Relaxed structures from a DFT study of the reaction N-H* + HfBr4 → N-HfBr3* + HBr (first ligand exchange) on β-Si3N4(0001) with 6.0 NH2 and 6.0 NH per nm²

They can include metastable forms and reference structures, such as a clean host or a free molecule. Learned potentials proposed many of the starting structures, and made any amorphous part.

A slab (Br4H45HfN69Si45), relaxed in r2SCAN+rVV10 with the first 60 atoms held:
164
Lattice="13.1581 0 0 -6.5791 11.3953 0 0 0 25" pbc="T T F"
H 10.907 0.976 6
H 6.859 1.361 6
H 1.971 1.461 6
H 4.328 4.775 6
H 0.28 5.159 6
H 8.55 5.26 6
H -2.251 8.573 6
H 6.859 8.958 6
H 1.971 9.058 6
H 4.546 1.866 6.36
H -0.657 2.727 6.36
H 9.269 3.005 6.359
H -2.033 5.664 6.36
H 5.922 6.525 6.36
H 2.689 6.803 6.359
H 4.546 9.463 6.36
H -0.657 10.323 6.36
H -3.89 10.602 6.359
N 8.772 0 7.197
Si 10.487 0.212 7.197
Si 7.731 1.379 7.197
Si 1.52 2.207 7.197
N -0.203 2.392 7.197
N 4.609 2.426 7.197
N 8.752 2.779 7.197
N 2.193 3.798 7.197
Si 3.908 4.011 7.197
Si 1.152 5.177 7.197
Si 8.099 6.006 7.197
N -1.97 6.225 7.197
N 6.376 6.191 7.197
N 2.173 6.577 7.197
N -4.386 7.597 7.197
Si -2.672 7.809 7.197
Si 7.731 8.975 7.197
Si 1.52 9.804 7.197
N -0.203 9.989 7.197
N 4.609 10.023 7.197
N -4.406 10.375 7.197
N 4.386 0 8.649
N 10.985 1.02 8.649
N 1.97 1.372 8.649
N 6.783 1.406 8.649
Si 5.059 1.591 8.649
Si -1.152 2.42 8.649
Si 9.251 3.586 8.649
N -2.193 3.799 8.649
N 4.406 4.818 8.649
N 0.203 5.205 8.649
N 8.549 5.171 8.649
Si -1.52 5.389 8.649
Si 5.427 6.218 8.649
Si 2.672 7.384 8.649
N 4.386 7.597 8.649
N -2.173 8.617 8.649
N 1.97 8.969 8.649
N 6.782 9.003 8.649
Si 5.059 9.188 8.649
Si -1.152 10.017 8.649
Si -3.908 11.183 8.649
Si 10.489 0.205 10.103
Si 7.739 1.39 10.103
Si 1.504 2.204 10.101
N -0.219 2.396 10.094
N 4.619 2.416 10.097
N 8.761 2.791 10.091
N 2.189 3.798 10.124
Si 3.91 3.996 10.097
Si 1.154 5.179 10.097
Si 8.09 6.008 10.102
N -1.962 6.215 10.09
N 6.361 6.187 10.094
N 2.187 6.582 10.102
N -4.384 7.597 10.12
Si -2.665 7.802 10.104
Si 7.742 8.987 10.103
Si 1.501 9.807 10.105
N -0.22 9.982 10.102
N 4.611 10.007 10.101
N -4.396 10.39 10.094
N 2.191 11.39 10.12
N 10.972 1.015 11.548
Si 2.7 7.432 11.509
N 1.961 1.379 11.551
N 6.802 1.423 11.552
Si 5.089 1.584 11.558
Si -1.172 2.407 11.552
Si 9.242 3.601 11.556
N -2.195 3.801 11.641
N 4.377 4.821 11.552
N 0.208 5.233 11.551
N 8.526 5.175 11.552
Si -1.525 5.39 11.552
Si 5.425 6.2 11.553
N -2.169 8.598 11.558
N 1.944 8.965 11.572
N 6.806 9.008 11.559
Si 5.095 9.198 11.561
Si -1.157 9.998 11.575
Si -3.901 11.201 11.555
N 4.397 -0.001 11.651
N 4.397 7.598 11.651
N -0.149 2.424 12.921
N 4.583 2.461 12.934
N 8.746 2.741 12.936
N 6.415 6.207 12.941
N -2.023 6.252 12.934
N 4.583 10.074 12.928
N -4.405 10.339 12.936
Si 10.478 0.244 13.032
Si 7.72 1.378 13.033
Si 1.541 2.196 13.019
Si 3.906 4.01 13.013
Si 1.082 5.083 13.018
Si 8.116 6 13.024
N 2.18 6.543 13.002
Si -2.691 7.826 13.027
Si 7.742 8.97 13.028
Si 1.54 9.83 13.048
N -0.153 9.995 12.964
N 8.774 0.016 13.137
N 2.194 3.802 13.144
N 8.761 7.59 13.151
H 3.034 6.269 13.542
H 9.477 2.726 13.646
H -2.439 5.621 13.619
H 6.043 6.847 13.639
H 1.768 7.278 13.623
H -3.654 10.293 13.626
H 4.234 1.832 13.656
H -0.536 2.998 13.666
H -0.523 10.626 13.675
H 4.813 9.592 13.789
H 3.039 8.698 14.296
N 10.92 1.117 14.436
N 6.747 1.316 14.431
N 2.108 1.408 14.434
N 4.253 4.981 14.383
N 0.134 5.125 14.426
N 8.68 5.19 14.431
N -2.303 8.725 14.427
N 2.045 8.908 14.432
H -0.566 5.849 14.513
N 6.787 8.969 14.456
H 1.844 0.45 14.603
H 11.898 1.281 14.619
H 8.36 4.254 14.627
H 5.197 5.262 14.595
H 6.124 2.07 14.667
H -1.351 8.942 14.679
H 6.423 9.826 14.846
H 3.724 4.828 15.229
H 7.045 8.347 15.207
H 7.105 0.847 15.253
H 10.441 0.83 15.284
H 2.102 1.952 15.285
H 0.628 5.015 15.304
H 8.73 5.746 15.273
H -2.834 8.507 15.258
Br 4.318 7.71 16.497
Hf 1.999 8.903 16.474
Br -0.249 10.106 16.712
Br 0.961 6.78 17.426
Br 3.133 10.957 17.468

A slab (Br4H45HfN69Si45), relaxed in r2SCAN+rVV10 with the first 60 atoms held:
164
Lattice="13.1581 0 0 -6.5791 11.3953 0 0 0 25" pbc="T T F"
H 10.907 0.976 6
H 6.859 1.361 6
H 1.971 1.461 6
H 4.328 4.775 6
H 0.28 5.159 6
H 8.55 5.26 6
H -2.251 8.573 6
H 6.859 8.958 6
H 1.971 9.058 6
H 4.546 1.866 6.36
H -0.657 2.727 6.36
H 9.269 3.005 6.359
H -2.033 5.664 6.36
H 5.922 6.525 6.36
H 2.689 6.803 6.359
H 4.546 9.463 6.36
H -0.657 10.323 6.36
H -3.89 10.602 6.359
N 8.772 0 7.197
Si 10.487 0.212 7.197
Si 7.731 1.379 7.197
Si 1.52 2.207 7.197
N -0.203 2.392 7.197
N 4.609 2.426 7.197
N 8.752 2.779 7.197
N 2.193 3.798 7.197
Si 3.908 4.011 7.197
Si 1.152 5.177 7.197
Si 8.099 6.006 7.197
N -1.97 6.225 7.197
N 6.376 6.191 7.197
N 2.173 6.577 7.197
N -4.386 7.597 7.197
Si -2.672 7.809 7.197
Si 7.731 8.975 7.197
Si 1.52 9.804 7.197
N -0.203 9.989 7.197
N 4.609 10.023 7.197
N -4.406 10.375 7.197
N 4.386 0 8.649
N 10.985 1.02 8.649
N 1.97 1.372 8.649
N 6.783 1.406 8.649
Si 5.059 1.591 8.649
Si -1.152 2.42 8.649
Si 9.251 3.586 8.649
N -2.193 3.799 8.649
N 4.406 4.818 8.649
N 0.203 5.205 8.649
N 8.549 5.171 8.649
Si -1.52 5.389 8.649
Si 5.427 6.218 8.649
Si 2.672 7.384 8.649
N 4.386 7.597 8.649
N -2.173 8.617 8.649
N 1.97 8.969 8.649
N 6.782 9.003 8.649
Si 5.059 9.188 8.649
Si -1.152 10.017 8.649
Si -3.908 11.183 8.649
Si 10.489 0.206 10.104
Si 7.738 1.39 10.103
Si 1.504 2.204 10.102
N -0.219 2.396 10.096
N 4.617 2.415 10.096
N 8.762 2.79 10.092
N 2.188 3.798 10.123
Si 3.909 3.996 10.097
Si 1.152 5.178 10.098
Si 8.091 6.007 10.101
N -1.962 6.214 10.091
N 6.362 6.186 10.092
N 2.187 6.581 10.101
N -4.383 7.597 10.119
Si -2.664 7.802 10.102
Si 7.743 8.987 10.101
Si 1.502 9.807 10.104
N -0.219 9.984 10.102
N 4.61 10.007 10.101
N -4.396 10.391 10.095
N 2.191 11.39 10.12
N 6.797 1.421 11.549
N 4.379 4.822 11.549
N 8.53 5.173 11.55
Si 2.701 7.428 11.508
N 10.971 1.016 11.551
N 1.963 1.382 11.553
Si 5.084 1.587 11.559
Si -1.17 2.408 11.556
Si 9.242 3.598 11.559
N -2.195 3.802 11.647
N 0.207 5.233 11.553
Si -1.525 5.391 11.555
Si 5.427 6.199 11.551
N 4.399 7.596 11.65
N -2.167 8.602 11.552
N 1.947 8.963 11.57
N 6.804 9.006 11.554
Si 5.095 9.196 11.56
Si -1.156 10 11.575
Si -3.904 11.202 11.557
N 4.395 0 11.656
N -0.15 2.419 12.927
N 4.579 2.465 12.937
N 8.739 2.737 12.94
N 6.423 6.207 12.934
N -2.021 6.261 12.936
N 4.588 10.073 12.929
N -4.413 10.341 12.937
Si 10.479 0.243 13.033
Si 7.714 1.37 13.027
Si 1.542 2.202 13.023
Si 3.906 4.019 13.016
Si 1.078 5.088 13.026
Si 8.122 6 13.02
N 2.184 6.543 13.001
Si -2.691 7.835 13.02
Si 7.742 8.966 13.019
Si 1.543 9.828 13.041
N -0.151 9.99 12.967
N 8.775 0.012 13.125
N 2.195 3.809 13.148
N 8.765 7.59 13.143
H 3.041 6.263 13.535
H 4.206 1.837 13.648
H 9.471 2.72 13.648
H -2.437 5.631 13.622
H 6.059 6.857 13.626
H 1.785 7.278 13.629
H -3.659 10.288 13.625
H -0.543 2.979 13.68
H -0.501 10.662 13.654
H 4.836 9.609 13.795
H 3.073 8.783 14.303
N 6.721 1.263 14.417
N 2.115 1.414 14.435
N 4.271 5.008 14.371
N 0.128 5.139 14.432
N 8.687 5.193 14.429
N -2.316 8.765 14.406
N 2.06 8.91 14.434
N 6.779 8.926 14.445
N 10.903 1.101 14.454
H -0.577 5.86 14.502
H 1.844 0.459 14.61
H 6.088 2.016 14.632
H 8.364 4.259 14.627
H 5.227 5.249 14.576
H 11.875 1.245 14.677
H -1.355 8.946 14.652
H 6.406 9.774 14.848
H 3.73 4.89 15.219
H 7.103 8.335 15.196
H -2.827 8.512 15.242
H 10.375 0.834 15.279
H 7.176 0.913 15.254
H 2.115 1.962 15.283
H 0.644 5.069 15.303
H 8.739 5.75 15.27
Hf 2.025 8.855 16.46
Br 4.553 9.022 16.898
Br 2.303 6.318 16.977
Br -0.412 8.6 17.132
Br 1.898 11.333 17.155

A slab (Br4H45HfN69Si45), relaxed in r2SCAN+rVV10 with the first 60 atoms held:
164
Lattice="13.1581 0 0 -6.5791 11.3953 0 0 0 25" pbc="T T F"
H 10.907 0.976 6
H 6.859 1.361 6
H 1.971 1.461 6
H 4.328 4.775 6
H 0.28 5.159 6
H 8.55 5.26 6
H -2.251 8.573 6
H 6.859 8.958 6
H 1.971 9.058 6
H 4.546 1.866 6.36
H -0.657 2.727 6.36
H 9.269 3.005 6.359
H -2.033 5.664 6.36
H 5.922 6.525 6.36
H 2.689 6.803 6.359
H 4.546 9.463 6.36
H -0.657 10.323 6.36
H -3.89 10.602 6.359
N 8.772 0 7.197
Si 10.487 0.212 7.197
Si 7.731 1.379 7.197
Si 1.52 2.207 7.197
N -0.203 2.392 7.197
N 4.609 2.426 7.197
N 8.752 2.779 7.197
N 2.193 3.798 7.197
Si 3.908 4.011 7.197
Si 1.152 5.177 7.197
Si 8.099 6.006 7.197
N -1.97 6.225 7.197
N 6.376 6.191 7.197
N 2.173 6.577 7.197
N -4.386 7.597 7.197
Si -2.672 7.809 7.197
Si 7.731 8.975 7.197
Si 1.52 9.804 7.197
N -0.203 9.989 7.197
N 4.609 10.023 7.197
N -4.406 10.375 7.197
N 4.386 0 8.649
N 10.985 1.02 8.649
N 1.97 1.372 8.649
N 6.783 1.406 8.649
Si 5.059 1.591 8.649
Si -1.152 2.42 8.649
Si 9.251 3.586 8.649
N -2.193 3.799 8.649
N 4.406 4.818 8.649
N 0.203 5.205 8.649
N 8.549 5.171 8.649
Si -1.52 5.389 8.649
Si 5.427 6.218 8.649
Si 2.672 7.384 8.649
N 4.386 7.597 8.649
N -2.173 8.617 8.649
N 1.97 8.969 8.649
N 6.782 9.003 8.649
Si 5.059 9.188 8.649
Si -1.152 10.017 8.649
Si -3.908 11.183 8.649
Si 10.489 0.204 10.099
Si 7.738 1.391 10.102
Si 1.507 2.207 10.101
N -0.217 2.389 10.091
N 4.618 2.411 10.095
N 8.759 2.791 10.091
N 2.192 3.799 10.126
Si 3.913 3.996 10.1
Si 1.158 5.188 10.099
Si 8.086 6.008 10.101
N -1.964 6.213 10.091
N 6.36 6.193 10.094
N 2.178 6.595 10.097
N -4.385 7.598 10.127
Si -2.664 7.798 10.102
Si 7.738 8.986 10.103
Si 1.507 9.804 10.104
N -0.218 9.982 10.103
N 4.609 10.008 10.102
N -4.397 10.388 10.095
N 2.191 11.393 10.129
N 10.969 1.018 11.544
Si -1.164 2.409 11.55
Si 9.249 3.603 11.55
N 0.213 5.223 11.546
N 1.963 1.377 11.552
N 6.799 1.416 11.555
Si 5.08 1.584 11.558
N -2.191 3.801 11.64
N 4.403 4.804 11.55
N 8.529 5.173 11.55
Si -1.507 5.387 11.551
Si 5.414 6.203 11.553
Si 2.666 7.395 11.559
N -2.168 8.596 11.559
N 1.958 8.979 11.574
N 6.794 9.005 11.558
Si 5.076 9.185 11.56
Si -1.158 9.996 11.57
Si -3.906 11.199 11.556
N 4.384 7.595 11.659
N -2.184 11.389 11.659
N -0.149 2.417 12.922
N 4.566 2.457 12.931
N 8.754 2.736 12.93
N -2.024 6.25 12.93
N 6.42 6.205 12.933
N 4.577 10.079 12.935
N -4.412 10.328 12.936
Si 10.484 0.257 13.024
Si 7.72 1.384 13.026
Si 1.544 2.207 13.017
Si 3.898 4.023 13.016
Si 1.127 5.146 13.014
Si 8.114 5.995 13.018
N 2.167 6.52 12.953
Si -2.692 7.818 13.019
Si 7.734 8.957 13.015
Si 1.54 9.841 13.021
N -0.152 9.995 12.971
N 8.777 0.014 13.191
N 2.194 3.801 13.171
N 8.761 7.585 13.164
H 4.173 1.827 13.63
H 9.505 2.698 13.62
H -0.484 3.1 13.603
H -2.431 5.613 13.615
H 2.954 6.394 13.594
H 6.033 6.812 13.65
H -3.659 10.28 13.623
H -0.504 10.667 13.654
H 4.842 9.616 13.796
H 1.685 7.938 14.261
N 10.92 1.191 14.396
N 6.724 1.333 14.417
N 2.111 1.392 14.426
N 4.334 4.934 14.414
N 0.095 5.041 14.388
N 8.672 5.178 14.428
N -2.291 8.723 14.421
H 3.036 8.78 14.375
H 11.895 1.416 14.528
H -0.567 5.79 14.531
N 2.023 8.888 14.486
N 6.76 8.943 14.455
H 1.822 0.439 14.588
H 6.061 2.074 14.581
H 8.37 4.231 14.597
H 5.314 5.08 14.606
H -1.331 8.957 14.615
H 6.458 9.835 14.822
H 0.581 4.835 15.25
H 7.157 8.405 15.214
H 10.489 0.9 15.262
H 7.133 0.987 15.271
H 2.094 1.936 15.277
H 3.822 4.717 15.256
H 8.697 5.722 15.278
H -2.776 8.468 15.269
Br 4.225 10.051 16.684
Br -0.221 10.186 16.673
Br 2.066 6.506 16.837
Hf 1.963 8.992 16.858
Br 1.951 9.163 19.354

A slab (Br4H45HfN69Si45), relaxed in r2SCAN+rVV10 with the first 60 atoms held:
164
Lattice="13.1581 0 0 -6.5791 11.3953 0 0 0 25" pbc="T T F"
H 10.907 0.976 6
H 6.859 1.361 6
H 1.971 1.461 6
H 4.328 4.775 6
H 0.28 5.159 6
H 8.55 5.26 6
H -2.251 8.573 6
H 6.859 8.958 6
H 1.971 9.058 6
H 4.546 1.866 6.36
H -0.657 2.727 6.36
H 9.268 3.005 6.359
H -2.033 5.664 6.36
H 5.922 6.525 6.36
H 2.69 6.803 6.359
H 4.546 9.463 6.36
H -0.657 10.323 6.36
H -3.89 10.602 6.359
N 8.772 0 7.197
Si 10.487 0.212 7.197
Si 7.731 1.378 7.197
Si 1.52 2.207 7.197
N -0.203 2.392 7.197
N 4.609 2.426 7.197
N 8.752 2.779 7.197
N 2.193 3.798 7.197
Si 3.908 4.011 7.197
Si 1.152 5.177 7.197
Si 8.099 6.006 7.197
N -1.97 6.225 7.197
N 6.376 6.19 7.197
N 2.173 6.577 7.197
N -4.386 7.597 7.197
Si -2.672 7.809 7.197
Si 7.731 8.975 7.197
Si 1.52 9.804 7.197
N -0.203 9.989 7.197
N 4.609 10.023 7.197
N -4.406 10.375 7.197
N 4.386 0 8.649
N 10.985 1.02 8.649
N 1.97 1.372 8.649
N 6.782 1.406 8.649
Si 5.059 1.591 8.649
Si -1.152 2.42 8.649
Si 9.251 3.586 8.649
N -2.193 3.798 8.649
N 4.406 4.818 8.649
N 0.203 5.205 8.649
N 8.549 5.171 8.649
Si -1.52 5.39 8.649
Si 5.427 6.218 8.649
Si 2.672 7.384 8.649
N 4.386 7.597 8.649
N -2.173 8.617 8.649
N 1.97 8.969 8.649
N 6.782 9.003 8.649
Si 5.059 9.188 8.649
Si -1.152 10.017 8.649
Si -3.908 11.183 8.649
Si 10.489 0.205 10.1
Si 7.738 1.391 10.102
Si 1.507 2.207 10.102
N -0.217 2.389 10.091
N 4.618 2.411 10.096
N 8.759 2.791 10.091
N 2.192 3.799 10.127
Si 3.913 3.996 10.1
Si 1.158 5.188 10.099
Si 8.086 6.008 10.101
N -1.964 6.213 10.091
N 6.359 6.193 10.095
N 2.178 6.595 10.097
N -4.385 7.598 10.127
Si -2.665 7.799 10.102
Si 7.738 8.986 10.103
Si 1.507 9.804 10.105
N -0.218 9.982 10.103
N 4.609 10.008 10.102
N -4.397 10.388 10.096
N 2.19 11.393 10.13
N 10.969 1.018 11.545
N 0.213 5.223 11.547
N 1.963 1.377 11.552
N 6.799 1.416 11.556
Si 5.08 1.584 11.559
Si -1.164 2.41 11.55
Si 9.249 3.603 11.55
N -2.191 3.801 11.64
N 4.402 4.804 11.551
N 8.528 5.173 11.55
Si -1.507 5.387 11.551
Si 5.413 6.203 11.553
Si 2.666 7.395 11.56
N -2.168 8.596 11.56
N 1.958 8.978 11.574
N 6.794 9.005 11.558
Si 5.075 9.185 11.561
Si -1.159 9.996 11.571
Si -3.906 11.199 11.556
N 4.384 7.595 11.659
N -2.184 11.389 11.659
N -0.149 2.417 12.923
N 4.566 2.457 12.932
N 8.754 2.736 12.93
N -2.023 6.25 12.931
N 6.42 6.205 12.933
N 4.576 10.078 12.935
N -4.412 10.327 12.936
Si 10.484 0.257 13.025
Si 7.72 1.385 13.027
Si 1.544 2.207 13.017
Si 3.897 4.023 13.016
Si 1.127 5.146 13.014
Si 8.114 5.995 13.018
N 2.166 6.52 12.953
Si -2.692 7.817 13.019
Si 7.734 8.957 13.015
Si 1.54 9.841 13.021
N -0.153 9.994 12.972
N 8.777 0.014 13.193
N 2.193 3.801 13.172
N 8.761 7.585 13.164
H 4.174 1.828 13.63
H 9.504 2.701 13.621
H -0.485 3.101 13.603
H -2.43 5.613 13.615
H 2.954 6.395 13.595
H 6.034 6.813 13.649
H -3.66 10.281 13.623
H -0.506 10.665 13.655
H 4.84 9.615 13.796
H 1.677 7.94 14.267
N 10.921 1.189 14.398
N 6.723 1.336 14.417
N 2.11 1.39 14.426
N 4.333 4.935 14.415
N 0.096 5.042 14.389
N 8.672 5.179 14.429
N -2.292 8.722 14.422
H 3.034 8.774 14.373
H 11.895 1.417 14.525
H -0.566 5.791 14.533
N 2.021 8.889 14.487
N 6.761 8.941 14.454
H 1.82 0.438 14.585
H 6.061 2.077 14.579
H 8.366 4.233 14.602
H 5.312 5.082 14.607
H -1.332 8.955 14.62
H 6.455 9.832 14.821
H 7.158 8.404 15.213
H 10.496 0.895 15.265
H 7.13 0.989 15.272
H 2.09 1.933 15.278
H 3.821 4.715 15.257
H 0.581 4.834 15.25
H 8.7 5.725 15.278
H -2.781 8.469 15.268
Br 4.239 10.038 16.672
Br -0.222 10.19 16.67
Br 2.044 6.516 16.854
Hf 1.966 9.002 16.858
Br 1.969 9.203 19.352

A slab (H45N69Si45), relaxed in r2SCAN+rVV10 with the first 60 atoms held:
159
Lattice="13.1581 0 0 -6.5791 11.3953 0 0 0 25" pbc="T T F"
H 10.907 0.976 6
H 6.859 1.361 6
H 1.971 1.461 6
H 4.328 4.775 6
H 0.28 5.159 6
H 8.55 5.26 6
H -2.251 8.573 6
H 6.859 8.958 6
H 1.971 9.058 6
H 4.546 1.866 6.36
H -0.657 2.727 6.36
H 9.268 3.005 6.359
H -2.033 5.664 6.36
H 5.922 6.525 6.36
H 2.69 6.803 6.359
H 4.546 9.463 6.36
H -0.657 10.323 6.36
H -3.89 10.602 6.359
N 8.772 0 7.197
Si 10.487 0.212 7.197
Si 7.731 1.378 7.197
Si 1.52 2.207 7.197
N -0.203 2.392 7.197
N 4.609 2.426 7.197
N 8.752 2.779 7.197
N 2.193 3.798 7.197
Si 3.908 4.011 7.197
Si 1.152 5.177 7.197
Si 8.099 6.006 7.197
N -1.97 6.225 7.197
N 6.376 6.19 7.197
N 2.173 6.577 7.197
N -4.386 7.597 7.197
Si -2.672 7.809 7.197
Si 7.731 8.975 7.197
Si 1.52 9.804 7.197
N -0.203 9.989 7.197
N 4.609 10.023 7.197
N -4.406 10.375 7.197
N 4.386 0 8.649
N 10.985 1.02 8.649
N 1.97 1.372 8.649
N 6.782 1.406 8.649
Si 5.059 1.591 8.649
Si -1.152 2.42 8.649
Si 9.251 3.586 8.649
N -2.193 3.798 8.649
N 4.406 4.818 8.649
N 0.203 5.205 8.649
N 8.549 5.171 8.649
Si -1.52 5.39 8.649
Si 5.427 6.218 8.649
Si 2.672 7.384 8.649
N 4.386 7.597 8.649
N -2.173 8.617 8.649
N 1.97 8.969 8.649
N 6.782 9.003 8.649
Si 5.059 9.188 8.649
Si -1.152 10.017 8.649
Si -3.908 11.183 8.649
N 8.772 0 10.131
Si 10.493 0.2 10.102
Si 7.738 1.39 10.102
Si 1.506 2.208 10.102
N -0.219 2.392 10.095
N 4.617 2.413 10.095
N 8.759 2.792 10.095
N 2.193 3.799 10.132
Si 3.914 3.999 10.102
Si 1.159 5.189 10.102
Si 8.085 6.006 10.102
N -1.962 6.211 10.095
N 6.36 6.19 10.095
N 2.181 6.59 10.095
N -4.386 7.597 10.131
Si -2.665 7.797 10.102
Si 7.738 8.987 10.102
Si 1.506 9.805 10.102
N -0.219 9.989 10.095
N 4.617 10.01 10.095
N -4.399 10.389 10.095
N 4.386 0 11.649
N 10.99 1.003 11.556
N 1.952 1.377 11.556
N 6.795 1.42 11.557
Si 5.075 1.587 11.556
Si -1.163 2.408 11.556
Si 9.246 3.602 11.556
N -2.193 3.798 11.649
N 4.411 4.801 11.556
N 0.216 5.219 11.556
N 8.531 5.175 11.556
Si -1.504 5.386 11.557
Si 5.416 6.207 11.556
Si 2.667 7.4 11.557
N 4.386 7.597 11.649
N -2.168 8.6 11.557
N 1.951 8.973 11.557
N 6.794 9.017 11.556
Si 5.075 9.184 11.556
Si -1.163 10.005 11.557
Si -3.912 11.199 11.556
N -0.157 2.419 12.938
N 4.562 2.452 12.938
N 8.754 2.724 12.938
N 6.422 6.219 12.938
N -2.018 6.251 12.939
N 2.174 6.522 12.938
N -0.157 10.017 12.938
N 4.562 10.049 12.939
N -4.405 10.322 12.938
Si 10.476 0.227 13.019
Si 7.723 1.363 13.019
Si 1.537 2.209 13.019
Si 3.897 4.025 13.019
Si 1.144 5.16 13.019
Si 8.116 6.008 13.019
Si -2.682 7.824 13.019
Si 7.723 8.96 13.019
Si 1.537 9.806 13.019
N 8.772 0 13.185
N 2.193 3.798 13.185
N -4.386 7.597 13.184
H 4.143 1.819 13.619
H 9.513 2.676 13.618
H -0.498 3.096 13.62
H -2.438 5.618 13.619
H 2.931 6.476 13.619
H 6.083 6.899 13.619
H 4.141 9.416 13.618
H -3.648 10.277 13.62
H -0.497 10.694 13.621
N 10.916 1.13 14.427
N 6.721 1.294 14.426
N 2.099 1.377 14.427
N 4.338 4.928 14.427
N 0.142 5.089 14.425
N 8.678 5.175 14.426
N -2.242 8.726 14.427
N 6.721 8.89 14.427
N 2.099 8.971 14.424
H 1.787 0.427 14.564
H 11.896 1.333 14.563
H 6.052 2.04 14.555
H 8.368 4.222 14.554
H 5.318 5.133 14.559
H -0.528 5.831 14.563
H 1.791 8.018 14.555
H -1.261 8.93 14.561
H 6.051 9.634 14.557
H 10.48 0.81 15.281
H 7.216 1.087 15.283
H 2.044 1.914 15.281
H 3.908 4.604 15.282
H 0.629 4.862 15.28
H 8.605 5.706 15.282
H -2.673 8.402 15.282
H 7.217 8.683 15.282
H 2.043 9.502 15.282

A slab (Br3H44HfN69Si45), relaxed in r2SCAN+rVV10 with the first 60 atoms held:
162
Lattice="13.1581 0 0 -6.5791 11.3953 0 0 0 25" pbc="T T F"
H 10.907 0.976 6
H 6.859 1.361 6
H 1.971 1.461 6
H 4.328 4.775 6
H 0.28 5.159 6
H 8.55 5.26 6
H -2.251 8.573 6
H 6.859 8.958 6
H 1.971 9.058 6
H 4.546 1.866 6.36
H -0.657 2.727 6.36
H 9.269 3.005 6.359
H -2.033 5.664 6.36
H 5.922 6.525 6.36
H 2.689 6.803 6.359
H 4.546 9.463 6.36
H -0.657 10.323 6.36
H -3.89 10.602 6.359
N 8.772 0 7.197
Si 10.487 0.212 7.197
Si 7.731 1.379 7.197
Si 1.52 2.207 7.197
N -0.203 2.392 7.197
N 4.609 2.426 7.197
N 8.752 2.779 7.197
N 2.193 3.798 7.197
Si 3.908 4.011 7.197
Si 1.152 5.177 7.197
Si 8.099 6.006 7.197
N -1.97 6.225 7.197
N 6.376 6.191 7.197
N 2.173 6.577 7.197
N -4.386 7.597 7.197
Si -2.672 7.809 7.197
Si 7.731 8.975 7.197
Si 1.52 9.804 7.197
N -0.203 9.989 7.197
N 4.609 10.023 7.197
N -4.406 10.375 7.197
N 4.386 0 8.649
N 10.985 1.02 8.649
N 1.97 1.372 8.649
N 6.783 1.406 8.649
Si 5.059 1.591 8.649
Si -1.152 2.42 8.649
Si 9.251 3.586 8.649
N -2.193 3.799 8.649
N 4.406 4.818 8.649
N 0.203 5.205 8.649
N 8.549 5.171 8.649
Si -1.52 5.389 8.649
Si 5.427 6.218 8.649
Si 2.672 7.384 8.649
N 4.386 7.597 8.649
N -2.173 8.617 8.649
N 1.97 8.969 8.649
N 6.782 9.003 8.649
Si 5.059 9.188 8.649
Si -1.152 10.017 8.649
Si -3.908 11.183 8.649
N 8.767 0.001 10.112
Si 10.485 0.201 10.077
Si 7.734 1.392 10.101
Si 1.513 2.206 10.104
N -0.21 2.403 10.09
N 4.608 2.405 10.099
N 8.758 2.794 10.097
N 2.193 3.797 10.122
Si 3.912 3.998 10.107
Si 1.158 5.184 10.102
Si 8.095 6.01 10.097
N -1.953 6.219 10.094
N 6.366 6.188 10.098
N 2.181 6.587 10.095
N -4.385 7.602 10.117
Si -2.665 7.8 10.103
Si 7.733 8.982 10.096
Si 1.506 9.805 10.095
N -0.221 9.982 10.104
N 4.61 10.011 10.101
N -4.408 10.389 10.104
N 10.969 1.054 11.499
N 6.783 1.414 11.55
Si -1.153 2.431 11.546
Si 9.261 3.616 11.545
N 8.588 5.199 11.538
Si 2.679 7.393 11.549
N 1.985 8.976 11.542
N 6.772 8.974 11.538
N 1.948 1.372 11.561
Si 5.063 1.567 11.56
N 4.396 4.796 11.57
N 0.223 5.23 11.561
Si -1.497 5.405 11.563
Si 5.421 6.195 11.559
N 4.388 7.588 11.643
N -2.177 8.598 11.562
Si 5.052 9.189 11.582
Si -1.158 9.989 11.577
Si -3.936 11.185 11.582
N -2.18 3.815 11.654
N -2.206 11.371 11.679
Si 10.461 0.23 12.904
N 8.725 2.755 12.924
N 6.423 6.144 12.942
N -2.002 6.269 12.949
Si 7.71 1.382 13.014
Si 1.53 2.201 13.031
N -0.174 2.396 12.95
N 4.567 2.417 12.955
Si 3.893 3.98 13.025
Si 1.148 5.161 13.028
Si 8.119 5.988 13.012
N 2.182 6.532 12.95
Si -2.694 7.83 13.029
Si 7.688 8.931 12.989
Si 1.579 9.83 12.984
N -0.127 9.969 12.957
N 4.596 10.079 12.962
N -4.495 10.327 12.974
N 8.773 0.034 13.078
N 2.185 3.796 13.135
N 8.757 7.589 13.149
H 4.118 1.78 13.616
H -0.498 3.087 13.629
H -0.463 10.64 13.649
H 9.31 2.946 13.727
H -2.359 5.631 13.656
H 5.907 5.667 13.699
H 2.885 6.593 13.681
H -3.769 10.325 13.69
H 6.225 7.766 14.182
N 2.117 1.415 14.444
N 0.165 5.08 14.439
N 8.644 5.18 14.449
N -2.298 8.74 14.433
N 6.547 8.731 14.354
N 2.263 9.119 14.439
N 11.027 0.76 14.465
N 6.789 1.24 14.452
H 11.96 1.162 14.484
N 4.535 4.692 14.459
H -0.461 5.85 14.625
H 2.104 8.125 14.554
H -1.331 8.935 14.639
H 1.686 0.546 14.735
H 6.052 1.891 14.664
H 8.168 4.328 14.708
H 4.094 5.423 15.002
Hf 4.619 9.841 15.038
H 10.423 1.211 15.141
H 5.01 4.058 15.085
H 2.172 2.032 15.244
H 7.078 8.679 15.223
H 7.287 0.923 15.277
H 0.657 4.806 15.279
H 8.701 5.792 15.252
H -2.818 8.527 15.272
H 1.877 9.576 15.27
Br 4.337 7.541 16.285
Br 6.531 10.851 16.555
Br 2.93 10.92 16.916
